Relaxed point defects in SrAgTiTaO6 (R3)

Each is one defect in a periodic cell, named by the atoms that it adds and removes. Nearby atoms may have rearranged, and its site needn't be the most stable one. Unless it was free, the lattice is the bulk crystal's, which may come from another functional.

Sr in place of one Ta atom (Ag6O36Sr7Ta5Ti6, charge -3), loosely relaxed in r2SCAN:
60
Lattice="8.3213 1.6014 4.5427 5.5475 -6.4057 -4.5427 -2.7738 8.0072 -4.5427" pbc="T T T"
O 4.294 1.053 -7.923
Ta 5.566 0.027 -6.799
O 5.829 1.688 -5.789
Sr 5.522 -3.131 -5.669
Sr 2.769 1.575 -5.735
O 1.163 4.247 -5.738
O 6.797 -0.997 -5.606
O 4.064 -0.578 -5.602
Sr 8.312 1.602 -5.641
O 3.993 3.761 -5.588
Ti 5.531 -6.377 -4.539
Ti 2.77 -1.609 -4.519
Ti 8.353 -1.594 -4.511
Ti 0 3.226 -4.517
Ti 5.549 3.192 -4.517
O 4.691 2.012 -3.496
O 1.417 3.029 -3.457
O 7.051 -2.638 -3.353
O 4.307 -2.16 -3.386
O 2.221 -0.293 -3.448
O 7.977 0.045 -3.38
Ag 11.103 0.027 -3.382
O 7.186 2.722 -3.416
Ag 8.326 4.804 -3.382
O -0.373 4.885 -3.414
O 5.233 -4.868 -3.259
Ag 5.546 -0.093 -3.341
O 9.869 2.15 -3.33
Ag 2.833 4.81 -3.303
O 5.231 4.753 -3.335
O 1.617 6.901 -3.295
O 9.824 -2.036 -3.25
Sr 2.784 1.609 -2.318
Ta 8.338 1.587 -2.26
Ta 5.542 -3.22 -2.223
Ta 11.068 -3.191 -2.229
Ta 5.541 6.406 -2.246
O 9.552 -3.774 -1.15
O 9.636 0.518 -1.216
O 12.281 -4.245 -1.053
Sr 2.725 -1.629 -1.118
Sr 8.321 -1.597 -1.099
O 11.382 -1.649 -1.066
O 6.846 0.973 -1.078
Sr 5.624 3.184 -1.122
O 6.764 5.422 -1.08
O 4.023 5.882 -1.061
O 5.778 8.035 -1.123
O 5.83 -1.664 -1.043
O 8.544 3.184 -1.042
O 4.101 0.357 -0.922
O 1.014 1.1 -0.95
O 3.21 3.354 -0.888
Ti 5.542 -0.024 0.027
O 9.824 -1.175 1.108
Ag 2.779 1.613 1.06
O 7.099 -0.563 1.182
O 5.312 1.618 1.151
Ag 8.252 1.643 1.19
O 7.058 3.795 1.167

Ti in place of one O atom (Ag6O35Sr6Ta6Ti7, charge +2), loosely relaxed in r2SCAN:
60
Lattice="8.3213 1.6014 4.5427 5.5475 -6.4057 -4.5427 -2.7738 8.0072 -4.5427" pbc="T T T"
O 4.137 0.96 -7.884
Ta 5.469 -0.011 -6.783
O 4.117 3.795 -5.76
Sr 2.769 1.596 -5.657
O 5.717 1.647 -5.707
O 4.131 -0.656 -5.576
Sr 8.216 1.504 -5.451
O 1.357 4.119 -5.494
Ti 2.83 -1.578 -4.473
Ti -0.016 3.224 -4.529
Ti 5.46 3.224 -4.535
Ti 11.087 3.167 -4.514
Ti 8.213 -1.568 -4.445
O 1.323 6.807 -3.589
O 5.192 -4.848 -3.457
O 6.913 -2.606 -3.518
O 9.69 2.224 -3.466
O 2.896 0.033 -3.398
Ag 5.491 0.035 -3.373
Ag 11.033 0.031 -3.383
O 4.171 2.367 -3.397
Ag 2.717 4.766 -3.361
O 5.16 4.906 -3.408
O 4.122 -2.326 -3.26
O 7.919 -0.003 -3.279
O 1.333 2.471 -3.311
O 6.893 2.566 -3.294
O -0.383 4.674 -3.32
Ag 8.278 4.792 -3.332
O 9.605 -2.115 -3.171
Ta 5.542 -3.269 -2.292
Ta 2.763 1.677 -2.193
Ta 8.288 1.664 -2.208
Ta 5.475 6.424 -2.205
Ta 10.911 -2.995 -2.088
Sr 5.466 3.341 -1.253
O 5.845 -1.625 -1.22
O 1.357 5.513 -1.174
O 6.905 5.49 -1.231
Sr 2.703 -1.691 -1.14
O 11.508 -1.523 -1.07
O 4.053 0.652 -1.112
O 9.689 0.705 -1.142
O 1.295 0.895 -1.102
Sr 0.083 3.211 -1.097
O 2.93 3.234 -1.071
O 8.531 3.258 -1.137
O 5.741 8.012 -1.079
Sr 8.253 -1.486 -1.03
O 9.625 -3.71 -0.869
O 4.124 5.748 -0.944
O 6.88 1.09 -0.8
Ti 5.31 -0.236 -0.073
O 6.777 3.518 0.922
O 9.661 -0.85 1.09
Ti 6.697 1.522 1.114
Ag 3.59 1.551 1.236
Ag 9.051 1.556 1.192
O 6.796 -0.435 1.386
O 6.779 2.049 3.091

Ti in place of one O atom (Ag6O35Sr6Ta6Ti7, charge +4), loosely relaxed in r2SCAN:
60
Lattice="8.3213 1.6014 4.5427 5.5475 -6.4057 -4.5427 -2.7738 8.0072 -4.5427" pbc="T T T"
O 4.228 3.757 -5.782
Sr 2.725 1.588 -5.723
Sr 5.579 -3.185 -5.609
O 1.346 4.056 -5.619
O 6.88 -0.45 -5.492
O 4.392 -0.228 -5.389
Ti 8.329 -1.584 -4.486
Ti 5.597 3.463 -4.548
Ti 5.815 0.715 -4.329
O 6.92 2.219 -3.724
O 4.361 1.972 -3.628
O 1.436 2.28 -3.571
O 6.965 -2.583 -3.496
O 9.763 2.186 -3.505
O -1.338 7.243 -3.457
O 4.199 -2.428 -3.435
Ag 11.08 0.053 -3.396
Ag 2.775 4.844 -3.392
Ag 8.339 4.803 -3.409
O 1.448 7.166 -3.395
O 5.395 -4.925 -3.308
Ag 8.381 -4.881 -3.265
O 8.083 -0.113 -3.259
O 2.625 -0.171 -3.191
O -0.017 4.634 -3.233
O 5.336 4.702 -3.208
Ag 5.122 -0.486 -2.51
Ta 0.006 6.333 -2.479
Ta 11.152 -3.042 -2.262
Ta 2.773 1.634 -2.274
Ta 8.374 1.581 -2.29
Ta 5.59 -3.288 -2.243
Ta 5.534 6.424 -2.166
O 11.296 -1.314 -1.358
O 8.252 3.326 -1.415
O 2.813 3.416 -1.419
O 5.685 8.166 -1.272
Sr 2.954 8.132 -1.192
O 12.439 -3.912 -1.051
Sr 2.704 -1.666 -1.113
Sr 8.287 -1.489 -1.095
O 6.85 0.935 -1.082
O 9.676 0.858 -1.059
Sr 5.535 3.199 -1.076
O 9.683 -3.696 -1
O 4.092 0.892 -0.993
O 1.354 1.03 -1.048
O 6.908 5.689 -1.001
O 4.12 5.82 -0.999
O 5.751 -1.814 -0.904
Ti 8.356 4.721 -0.07
Ti 0.013 0.087 -0.049
Ti 11.033 -0.029 0.138
Ti 5.63 0.131 0.159
O 9.794 -1.059 1.029
O 7.002 3.818 1.031
Ag 8.346 1.643 1.137
O 4.163 4.043 1.073
O 7.028 -0.661 1.164
O 5.434 1.602 1.28

Ti in place of one O atom (Ag6O35Sr6Ta6Ti7, charge +6), loosely relaxed in r2SCAN:
60
Lattice="8.3213 1.6014 4.5427 5.5475 -6.4057 -4.5427 -2.7738 8.0072 -4.5427" pbc="T T T"
Sr 8.261 1.7 -5.667
O 4.092 -0.707 -5.563
O 5.578 1.596 -5.633
Sr 5.722 -3.191 -5.52
O 6.816 -0.816 -5.452
Sr 2.699 1.501 -5.514
O 4.152 4.009 -5.483
O 1.393 4.195 -5.498
Ti 8.359 -1.287 -4.607
Ti 11.024 3.051 -4.506
Ti 0.032 3.246 -4.547
Ti 2.889 -1.572 -4.424
Ti 5.437 3.043 -4.356
O 4.312 -2.487 -3.494
O 9.763 2.174 -3.474
O 7.073 2.581 -3.525
O -1.434 6.874 -3.504
O 7.336 -2.825 -3.353
Ag 5.579 -0.021 -3.36
Ag 11.067 0.024 -3.374
O 1.5 2.332 -3.368
O 5.528 4.816 -3.363
Ag 8.302 4.802 -3.412
Ag 2.845 4.856 -3.366
O 1.434 7.041 -3.413
O 5.421 -4.969 -3.174
O 8.25 -0.075 -3.207
O 4.338 2.209 -3.209
O 2.903 -0.109 -3.102
O 0.004 4.569 -3.148
Ag 7.641 -5.505 -2.964
O 9.978 -4.36 -2.313
Ta 0 6.273 -2.263
Ta 5.602 6.466 -2.307
Ta 5.563 -3.31 -2.198
Ta 2.728 1.574 -2.179
Ta 8.345 1.63 -2.166
O 5.589 8.235 -1.364
O 5.605 -1.435 -1.346
Sr 5.744 3.34 -1.26
O 8.438 3.402 -1.288
O 10.997 -1.458 -1.247
O 4.035 5.91 -1.166
Sr 2.737 -1.654 -1.086
Sr 8.335 -1.547 -1.072
O 6.814 1.018 -1.091
O 2.883 3.341 -1.117
O 12.416 -3.91 -0.964
O 9.639 0.925 -0.905
O 6.859 5.708 -0.94
O 1.488 0.942 -0.822
O 4.177 1.248 -0.508
Ti 5.573 -0.133 -0.089
Ti 3.399 2.59 0.653
O 4.436 4.122 0.832
O 6.968 -0.646 1.031
O 7.111 3.645 1.015
Ag 8.354 1.564 1.14
O 9.853 -0.93 1.157
Ta 5.796 3.406 2.322

Ti in place of one O atom (Ag6O35Sr6Ta6Ti7, charge +3, atomic moments summing to 0.9 μB), loosely relaxed in r2SCAN:
60
Lattice="8.3213 1.6014 4.5427 5.5475 -6.4057 -4.5427 -2.7738 8.0072 -4.5427" pbc="T T T"
O 4.135 0.946 -7.889
Ta 5.468 -0.018 -6.777
O 4.119 3.806 -5.764
Sr 2.778 1.596 -5.656
O 5.703 1.638 -5.703
O 4.127 -0.677 -5.579
Sr 8.211 1.513 -5.455
O 1.36 4.124 -5.502
Ti 8.215 -1.552 -4.451
Ti 0.009 3.233 -4.54
Ti 5.459 3.22 -4.527
Ti 11.103 3.16 -4.513
Ti 2.832 -1.566 -4.447
O 1.327 6.825 -3.585
O 5.19 -4.846 -3.467
O 6.916 -2.603 -3.515
O 9.682 2.235 -3.461
O 2.92 0.04 -3.389
Ag 5.503 0.04 -3.369
Ag 11.035 0.035 -3.388
O 4.177 2.378 -3.393
Ag 2.724 4.77 -3.362
O 5.18 4.905 -3.419
O 4.118 -2.324 -3.265
O 7.935 -0.008 -3.281
O 1.339 2.47 -3.311
O 6.893 2.562 -3.297
O -0.372 4.673 -3.321
Ag 8.263 4.79 -3.33
O 9.624 -2.137 -3.184
Ta 5.551 -3.285 -2.312
Ta 2.774 1.692 -2.179
Ta 8.296 1.666 -2.209
Ta 5.481 6.417 -2.203
Ta 10.933 -2.987 -2.085
O 5.829 -1.622 -1.222
Sr 5.472 3.342 -1.244
O 1.362 5.514 -1.177
O 6.898 5.493 -1.216
Sr 2.694 -1.698 -1.134
O 11.462 -1.527 -1.057
O 4.053 0.666 -1.083
O 9.682 0.716 -1.125
O 1.289 0.895 -1.1
Sr 0.08 3.218 -1.111
O 2.93 3.24 -1.06
O 8.516 3.259 -1.128
O 5.72 8.009 -1.075
Sr 8.245 -1.491 -1.032
O 4.114 5.744 -0.954
O 9.632 -3.735 -0.899
O 6.842 1.092 -0.814
Ti 5.323 -0.253 -0.085
O 6.759 3.506 0.938
O 9.667 -0.839 1.102
Ti 6.735 1.507 1.106
Ag 3.547 1.552 1.242
Ag 9.072 1.59 1.201
O 6.787 -0.445 1.377
O 6.751 2.027 3.059

Ti in place of one O atom (Ag6O35Sr6Ta6Ti7, charge +5, atomic moments summing to 0.9 μB), loosely relaxed in r2SCAN:
60
Lattice="8.3213 1.6014 4.5427 5.5475 -6.4057 -4.5427 -2.7738 8.0072 -4.5427" pbc="T T T"
Sr 8.248 1.661 -5.662
O 4.086 -0.717 -5.559
O 5.559 1.598 -5.633
Sr 5.714 -3.194 -5.526
O 6.822 -0.801 -5.47
Sr 2.716 1.505 -5.528
O 4.165 4.022 -5.49
O 1.409 4.185 -5.472
Ti 8.381 -1.346 -4.574
Ti 11.031 3.052 -4.5
Ti 0.034 3.222 -4.539
Ti 2.868 -1.578 -4.414
Ti 5.439 3.051 -4.375
O 4.299 -2.508 -3.489
O 9.763 2.172 -3.475
O 7.072 2.58 -3.528
O -1.439 6.874 -3.497
Ag 5.599 -0.03 -3.374
Ag 11.076 0.028 -3.374
O 1.501 2.299 -3.379
O 5.54 4.819 -3.377
Ag 8.298 4.802 -3.413
Ag 2.835 4.859 -3.357
O 1.42 7.045 -3.422
O 7.274 -2.787 -3.339
O 5.44 -4.978 -3.16
O 8.227 -0.062 -3.187
O 4.332 2.214 -3.236
O 2.925 -0.128 -3.086
O -0.008 4.559 -3.149
Ag 7.7 -5.508 -3.011
O 9.966 -4.338 -2.29
Ta 5.575 6.46 -2.292
Ta 5.557 -3.31 -2.198
Ta 2.744 1.564 -2.172
Ta 8.344 1.62 -2.176
Ta 0.005 6.26 -2.241
O 5.6 8.232 -1.359
O 5.584 -1.425 -1.344
Sr 5.747 3.335 -1.266
O 8.443 3.405 -1.298
O 10.995 -1.478 -1.216
O 2.863 3.353 -1.188
O 4.059 5.899 -1.181
Sr 2.727 -1.676 -1.074
O 6.82 1.027 -1.077
O 12.43 -3.915 -0.957
Sr 8.326 -1.533 -1.049
O 6.873 5.699 -0.954
O 9.648 0.927 -0.902
O 1.48 0.944 -0.827
O 4.183 1.264 -0.539
Ti 5.548 -0.112 -0.095
Ti 3.364 2.69 0.63
O 4.504 4.185 0.856
O 6.952 -0.633 1.035
O 7.124 3.619 1.017
Ag 8.359 1.558 1.146
O 9.843 -0.919 1.159
Ta 5.789 3.398 2.326

Ti in place of one Ag atom (Ag5O36Sr6Ta6Ti7, charge +3), loosely relaxed in r2SCAN:
60
Lattice="8.3213 1.6014 4.5427 5.5475 -6.4057 -4.5427 -2.7738 8.0072 -4.5427" pbc="T T T"
Ta 5.546 -0.073 -6.754
O 5.667 1.878 -6.001
O 4.02 -0.541 -5.658
Sr 8.303 1.583 -5.668
O 4.063 3.729 -5.694
O 1.256 4.18 -5.696
O 6.764 -0.831 -5.459
Sr 2.591 1.525 -5.518
Ti 10.994 3.134 -4.532
Ti 5.549 3.179 -4.387
O 4.358 -2.316 -3.56
O 7.083 2.477 -3.553
O 1.493 2.535 -3.457
O -1.12 7.585 -3.461
Ag 5.543 0.014 -3.37
Ag 11.088 -0.001 -3.357
O 4.324 2.138 -3.412
O 9.884 2.151 -3.35
O 1.579 6.935 -3.366
O 7.236 -3.011 -3.315
O 2.633 -0.081 -3.269
O 8.159 -0.139 -3.257
O 5.332 4.732 -3.334
O -0.202 4.794 -3.328
Ag 2.721 4.763 -3.346
Ag 8.297 4.777 -3.333
O 5.635 -4.964 -3.18
Ti 7.544 -4.958 -2.811
Ta 11.021 -3.189 -2.203
Ta 5.421 -3.093 -2.209
Ta 8.27 1.535 -2.227
Ta 2.745 1.575 -2.177
Ta 5.547 6.396 -2.243
O 9.502 -3.788 -1.18
O 5.727 -1.548 -1.182
O 11.189 -1.481 -1.214
O 2.908 3.312 -1.234
O 8.369 3.28 -1.219
O 5.679 8.087 -1.163
Sr 8.301 -1.576 -1.062
O 1.273 1.015 -1.063
O 6.796 0.97 -1.126
Sr -0.015 3.178 -1.136
Sr 5.53 3.17 -1.053
O 4.014 5.787 -1.105
Sr 2.715 -1.571 -1.036
O 4.051 0.731 -0.966
O 9.573 0.748 -0.962
O 6.782 5.511 -0.99
O 12.332 -4.011 -0.873
Ti 11.044 0.002 0.026
Ti 2.856 4.771 0.013
Ti 5.503 0.029 0.123
Ti 8.249 4.726 0.055
O 4.334 4.129 1.03
O 7.09 -0.651 1.1
O 9.877 -1.054 1.183
Ag 8.286 1.589 1.21
O 7.093 3.763 1.203
O 5.415 1.535 1.289

Ti in place of one Ag atom (Ag5O36Sr6Ta6Ti7, charge +2, atomic moments summing to 0.9 μB), loosely relaxed in r2SCAN:
60
Lattice="8.3213 1.6014 4.5427 5.5475 -6.4057 -4.5427 -2.7738 8.0072 -4.5427" pbc="T T T"
Ta 5.538 -0.069 -6.746
O 5.672 1.814 -5.938
Sr 5.513 -3.223 -5.66
O 4.01 -0.561 -5.657
O 4.098 3.831 -5.674
O 1.264 4.174 -5.677
Sr 2.652 1.579 -5.557
Sr 8.286 1.576 -5.647
O 6.768 -0.843 -5.455
Ti 8.352 -1.651 -4.497
Ti 11.002 3.159 -4.515
Ti 5.534 3.183 -4.411
O 4.327 -2.321 -3.543
O 1.494 2.517 -3.463
O 7.074 2.48 -3.539
O -1.13 7.499 -3.479
O 7.185 -2.883 -3.35
Ag 5.537 0.006 -3.366
Ag 11.083 -0.009 -3.358
O 4.319 2.144 -3.405
Ag 2.737 4.769 -3.352
O 1.578 6.929 -3.366
O 2.633 -0.091 -3.261
O 9.877 2.15 -3.35
O 5.359 4.723 -3.312
O -0.184 4.766 -3.312
Ag 8.304 4.787 -3.342
O 5.606 -4.926 -3.231
O 8.173 -0.133 -3.249
Ti 7.638 -4.981 -2.869
Ta 11.032 -3.197 -2.213
Ta 5.447 -3.115 -2.211
Ta 8.275 1.547 -2.219
Ta 2.744 1.575 -2.191
Ta 5.528 6.397 -2.221
O 9.521 -3.8 -1.177
O 5.687 -1.526 -1.199
O 11.17 -1.493 -1.213
O 2.898 3.316 -1.245
O 8.384 3.281 -1.221
O 5.672 8.094 -1.168
Sr 2.726 -1.59 -1.054
Sr 8.281 -1.586 -1.057
O 1.278 1.02 -1.059
O 6.786 0.981 -1.12
Sr 5.53 3.186 -1.065
O 4.019 5.789 -1.096
O 4.039 0.741 -0.955
O 9.565 0.749 -0.955
O 6.795 5.52 -0.982
O 12.336 -4.026 -0.892
Ti 11.04 -0.004 0.04
Ti 5.505 0.019 0.11
Ti 8.264 4.73 0.057
O 4.327 4.112 1.03
O 7.085 -0.669 1.088
O 9.868 -1.054 1.187
Ag 8.296 1.591 1.197
O 7.093 3.76 1.194
O 5.422 1.52 1.289

Ti in place of one Sr atom (Ag6O36Sr5Ta6Ti7, charge +2), loosely relaxed in r2SCAN:
60
Lattice="8.3213 1.6014 4.5427 5.5475 -6.4057 -4.5427 -2.7738 8.0072 -4.5427" pbc="T T T"
Ti 2.805 1.583 -8.92
O 1.138 4.125 -5.776
O 3.941 -0.398 -5.734
Sr 5.548 -3.261 -5.633
O 6.754 -1.043 -5.602
Sr 8.36 1.587 -5.611
O 3.747 3.276 -5.631
O 5.619 1.486 -5.432
Ti 3.763 1.422 -4.972
Ti 2.801 -1.644 -4.482
Ti 0.12 3.141 -4.511
Ti 8.345 -1.576 -4.436
Ti 5.759 3.344 -4.43
O 2.728 0.317 -3.711
O 5.353 -4.719 -3.582
O 8.154 0.045 -3.454
O 5.341 4.899 -3.543
O -1.177 7.5 -3.46
Ag 8.342 -4.818 -3.368
O 4.309 -2.144 -3.384
O 9.842 -2.13 -3.397
Ag 11.098 -0.017 -3.366
O 7.117 2.716 -3.392
O -0.254 4.837 -3.438
O 4.346 2.225 -3.333
O 9.853 2.265 -3.32
O 1.522 2.742 -3.33
Ag 2.782 4.804 -3.345
Ag 8.37 4.847 -3.342
O 7.109 -2.609 -3.184
Ag 5.67 -0.16 -3.228
O 1.543 7.117 -3.248
Ta 0.075 6.327 -2.305
Ta 5.557 -3.338 -2.182
Ta 8.452 1.617 -2.154
Ta 5.546 6.435 -2.162
Ta 2.737 1.596 -2.106
O 9.485 -3.906 -1.273
O 1.214 0.794 -1.314
O 6.787 0.839 -1.243
O 6.8 5.4 -1.156
O 3.983 5.666 -1.235
O 12.304 -4.181 -1.08
Sr 2.757 -1.651 -1.07
Sr 8.341 -1.561 -1.106
O 4.031 0.525 -1.14
O 9.582 0.568 -1.074
Sr 5.58 3.19 -1.071
O 11.255 -1.574 -1.037
O 2.92 3.119 -0.975
O 8.395 3.121 -0.959
O 5.626 7.94 -0.982
O 5.725 -1.806 -0.929
Ti 5.623 -0.012 0.024
O 5.381 1.658 1.046
O 7.074 -0.533 1.134
Ag 8.321 1.586 1.195
O 7.066 3.898 1.23
O 9.862 -0.772 1.271
Ta 5.613 3.188 2.269

Ti in place of one Sr atom (Ag6O36Sr5Ta6Ti7, charge +1, atomic moments summing to 0.9 μB), loosely relaxed in r2SCAN:
60
Lattice="8.3213 1.6014 4.5427 5.5475 -6.4057 -4.5427 -2.7738 8.0072 -4.5427" pbc="T T T"
Ti 2.803 1.575 -8.934
O 1.133 4.119 -5.78
O 3.959 -0.422 -5.725
Sr 5.538 -3.268 -5.64
O 6.76 -1.064 -5.61
Sr 8.355 1.585 -5.607
O 3.777 3.345 -5.638
O 5.704 1.482 -5.465
Ti 3.805 1.473 -4.961
Ti 2.803 -1.618 -4.486
Ti 8.344 -1.586 -4.455
Ti 0.103 3.136 -4.507
Ti 5.699 3.279 -4.441
O 2.74 0.292 -3.684
O 5.356 -4.721 -3.587
O 8.154 0.045 -3.46
O 5.366 4.919 -3.547
O -1.171 7.502 -3.466
Ag 8.34 -4.81 -3.363
O 4.303 -2.145 -3.389
O 9.847 -2.129 -3.406
Ag 11.103 -0.011 -3.361
O 7.119 2.708 -3.384
O -0.251 4.841 -3.445
Ag 8.354 4.838 -3.356
O 9.852 2.268 -3.323
O 1.518 2.746 -3.326
Ag 2.786 4.805 -3.35
O 1.552 7.097 -3.258
O 7.105 -2.595 -3.184
Ag 5.672 -0.169 -3.228
O 4.358 2.266 -3.244
Ta 0.059 6.335 -2.289
Ta 5.552 -3.334 -2.187
Ta 8.434 1.62 -2.172
Ta 5.551 6.418 -2.189
Ta 2.744 1.588 -2.131
O 9.499 -3.883 -1.261
O 1.21 0.795 -1.315
O 6.785 0.835 -1.244
O 3.981 5.662 -1.238
O 12.309 -4.188 -1.089
Sr 2.748 -1.658 -1.073
Sr 8.335 -1.567 -1.104
O 4.021 0.515 -1.12
O 9.574 0.566 -1.086
Sr 5.579 3.184 -1.074
O 6.795 5.398 -1.148
O 11.253 -1.573 -1.038
O 2.903 3.105 -0.954
O 5.628 7.935 -0.981
O 5.721 -1.801 -0.937
O 8.381 3.116 -0.95
Ti 5.606 -0.008 0.031
O 5.378 1.656 1.045
O 7.068 -0.526 1.144
Ag 8.327 1.593 1.191
O 7.062 3.904 1.237
O 9.858 -0.762 1.272
Ta 5.587 3.19 2.29

Ta in place of one O atom (Ag6O35Sr6Ta7Ti6, charge +3), loosely relaxed in r2SCAN:
60
Lattice="8.3213 1.6014 4.5427 5.5475 -6.4057 -4.5427 -2.7738 8.0072 -4.5427" pbc="T T T"
Ag 4.601 2.5 -7.418
O 4.039 -0.804 -5.813
O 1.264 4.147 -5.777
Sr 8.284 1.609 -5.591
O 6.812 -0.87 -5.464
Sr 2.652 1.473 -5.508
O 5.495 1.528 -5.486
O 3.973 3.943 -5.43
Ti 8.372 -1.421 -4.56
Ti 0.076 3.307 -4.564
Ti 2.884 -1.624 -4.509
Ti 5.518 3.135 -4.436
O -1.35 6.88 -3.632
O 5.328 -4.799 -3.452
O 4.41 -2.277 -3.545
O 1.609 2.501 -3.455
O 7.122 2.6 -3.51
O 5.658 4.864 -3.463
Ag 5.598 0.014 -3.362
Ag 11.086 0.012 -3.356
Ag 8.347 4.795 -3.374
Ag 2.849 4.852 -3.395
O 7.293 -2.692 -3.257
O 2.974 -0.003 -3.311
O 8.29 0.013 -3.333
O 9.861 2.284 -3.289
O 0.256 4.757 -3.327
O 4.376 2.374 -3.156
O 1.59 7.233 -3.221
Ta 5.597 -3.23 -2.28
Ta 2.761 1.586 -2.27
Ta 0.042 6.362 -2.255
Ta 5.639 6.455 -2.288
Ta 8.351 1.626 -2.193
O 9.518 -4.054 -1.687
Sr 5.768 3.364 -1.252
O 4.008 5.689 -1.305
O 5.534 -1.507 -1.209
O 1.277 0.83 -1.237
O 6.755 0.985 -1.204
O 5.461 8.064 -1.218
O 12.33 -4.207 -1.074
Sr 2.844 -1.571 -1.134
Sr 8.416 -1.631 -1.136
O 10.997 -1.617 -1.066
Sr 0.13 3.234 -1.074
O 8.371 3.296 -1.115
O 9.599 0.824 -0.903
O 2.876 3.167 -0.932
O 6.827 5.664 -0.902
O 4.017 0.954 -0.637
Ti 5.668 -0.094 -0.009
Ti 5.534 9.498 -0.006
Ta 3.663 2.276 0.766
O 7.133 -0.631 0.978
O 4.361 4.176 0.994
Ag 8.259 1.608 1.125
O 9.944 -0.837 1.31
O 7.197 3.942 1.285
Ta 5.772 3.281 2.335

Ta in place of one O atom (Ag6O35Sr6Ta7Ti6, charge +5), loosely relaxed in r2SCAN:
60
Lattice="8.3213 1.6014 4.5427 5.5475 -6.4057 -4.5427 -2.7738 8.0072 -4.5427" pbc="T T T"
O 4.21 3.7 -5.775
Sr 2.726 1.587 -5.692
Sr 5.59 -3.17 -5.62
O 1.324 4.095 -5.632
O 6.832 -0.676 -5.52
O 4.45 -0.156 -5.36
Ti 5.591 3.495 -4.551
Ti 5.526 -6.327 -4.549
Ta 5.972 0.65 -4.257
O 6.951 2.309 -3.697
O 4.461 1.899 -3.637
O 1.491 2.393 -3.551
O 7.005 -2.612 -3.454
O 4.203 -2.431 -3.454
O 9.788 2.176 -3.507
O 9.738 -2.25 -3.437
O 7.867 -0.002 -3.393
Ag 11.07 0.041 -3.402
Ag 2.748 4.8 -3.399
Ag 8.351 4.816 -3.395
O -1.297 7.328 -3.442
O 5.369 -4.925 -3.304
Ag 8.384 -4.845 -3.296
O -0.102 4.691 -3.29
O 5.273 4.724 -3.253
O 1.519 7.145 -3.344
O 2.56 -0.147 -3.233
Ta 0.024 6.373 -2.492
Ag 4.988 -0.563 -2.418
Ta 11.164 -3.037 -2.266
Ta 8.396 1.598 -2.263
Ta 5.604 -3.302 -2.234
Ta 2.733 1.581 -2.247
Ta 5.505 6.423 -2.164
O 8.309 3.322 -1.398
O 2.875 3.391 -1.37
O 11.339 -1.312 -1.343
Sr 8.287 -1.472 -1.156
O 5.686 8.142 -1.237
Sr 2.982 8.168 -1.208
O 12.434 -3.929 -1.058
Sr 2.628 -1.719 -1.099
O 9.686 0.79 -1.117
O 1.333 1.038 -1.068
O 6.865 0.96 -1.091
Sr 5.541 3.193 -1.086
O 9.671 -3.681 -1.013
O 4.071 0.877 -0.974
O 6.877 5.632 -1.04
O 4.075 5.833 -1.03
O 5.806 -1.831 -0.874
Ti 8.363 4.745 -0.054
Ti 2.792 4.752 -0.001
Ti 11.023 -0.086 0.14
Ti 5.653 0.136 0.157
O 9.789 -1.082 1.03
O 7.034 3.806 1.037
Ag 8.343 1.648 1.148
O 7.064 -0.585 1.157
O 5.404 1.637 1.258

Ta in place of one O atom (Ag6O35Sr6Ta7Ti6, charge +7), loosely relaxed in r2SCAN:
60
Lattice="8.3213 1.6014 4.5427 5.5475 -6.4057 -4.5427 -2.7738 8.0072 -4.5427" pbc="T T T"
O 2.539 3.035 -7.714
Ag 4.745 2.497 -7.073
Sr 8.301 1.707 -5.651
Sr 5.635 -3.185 -5.572
O 6.913 -0.945 -5.596
O 4.096 -0.7 -5.575
Sr 2.577 1.456 -5.499
O 4.232 4.053 -5.503
O 5.738 1.474 -5.437
O 1.437 4.196 -5.445
Ti 0.011 3.278 -4.567
Ti 2.837 -1.581 -4.489
Ti 11.044 3.053 -4.44
Ti 5.453 3.067 -4.322
O 4.291 -2.441 -3.466
O 9.807 2.124 -3.478
O 7.107 2.68 -3.481
O -1.353 7.016 -3.498
O 7.222 -2.89 -3.433
Ag 5.581 -0.073 -3.394
Ag 11.119 0.039 -3.355
Ag 8.289 4.81 -3.437
Ag 2.875 4.883 -3.391
O 1.466 7.04 -3.41
O 1.423 2.348 -3.34
O 5.463 4.834 -3.314
O 8.133 -0.054 -3.244
O 4.304 2.218 -3.238
O -0.095 4.606 -3.189
O 2.79 -0.105 -3.143
O 9.972 -4.498 -2.472
Ta 2.718 1.575 -2.276
Ta 5.632 6.513 -2.308
Ta 5.511 -3.296 -2.236
Ta 8.292 1.63 -2.174
Ta 0.05 6.271 -2.24
O 11.03 -1.497 -1.277
O 5.657 -1.444 -1.335
O 8.444 3.379 -1.257
O 3.052 3.376 -1.179
Sr 5.733 3.381 -1.242
Sr 2.778 -1.624 -1.066
Sr 8.329 -1.556 -1.094
O 6.833 1.03 -1.061
O 12.403 -3.965 -1.023
O 9.634 0.874 -0.953
O 6.91 5.719 -0.986
O 4.139 5.998 -1.045
O 1.687 1.23 -0.628
O 4.221 1.152 -0.628
Ti 5.596 -0.166 -0.066
Ti 2.881 5.144 -0.074
Ta 3.22 2.392 0.521
O 4.286 4.038 0.893
O 7.042 3.681 0.993
O 9.864 -0.97 1.098
O 6.992 -0.615 1.08
Ag 8.313 1.581 1.139
Ta 5.756 3.352 2.284
O 8.509 0.299 3.177
